Relaxed surfaces of SeS4Zn5 (I-4)

Miller indices refer to the conventional cell with roughly a = 8.6 Å, c = 5.4 Å. A slab's termination, or an adsorbate's site, needn't be the most stable one. Unless it was free, the lattice is the bulk crystal's, which may come from another functional.

A (100) slab (12 S, 3 Se and 15 Zn atoms), relaxed in r2SCAN+rVV10:
30
Lattice="5.4225 0 0 0 8.5723 0 0 0 27.5551" pbc="T T F"
S 2.872 0.959 7.735
Zn 1.385 8.036 8.026
S 5.256 6.72 8.627
Zn 1.696 2.408 9.068
Se 2.808 4.428 9.303
Zn 4.081 8.507 9.532
S 5.386 1.707 10.363
Zn 1.251 5.945 10.354
Zn 4.025 3.495 11.173
S 2.639 7.706 11.194
Zn 1.366 0.884 12.057
S 5.381 5.136 12.096
S 2.683 2.608 12.894
Zn 3.956 6.789 12.892
Se 5.35 0 13.778
Zn 1.319 4.286 13.778
Zn 3.956 1.784 14.663
S 2.683 5.964 14.661
S 5.381 3.436 15.46
Zn 1.366 7.688 15.498
S 2.639 0.866 16.362
Zn 4.025 5.078 16.382
Zn 1.251 2.627 17.201
S 5.386 6.865 17.192
Zn 4.081 0.065 18.023
Se 2.808 4.144 18.252
Zn 1.696 6.164 18.487
S 5.256 1.852 18.928
Zn 1.385 0.537 19.529
S 2.872 7.613 19.82
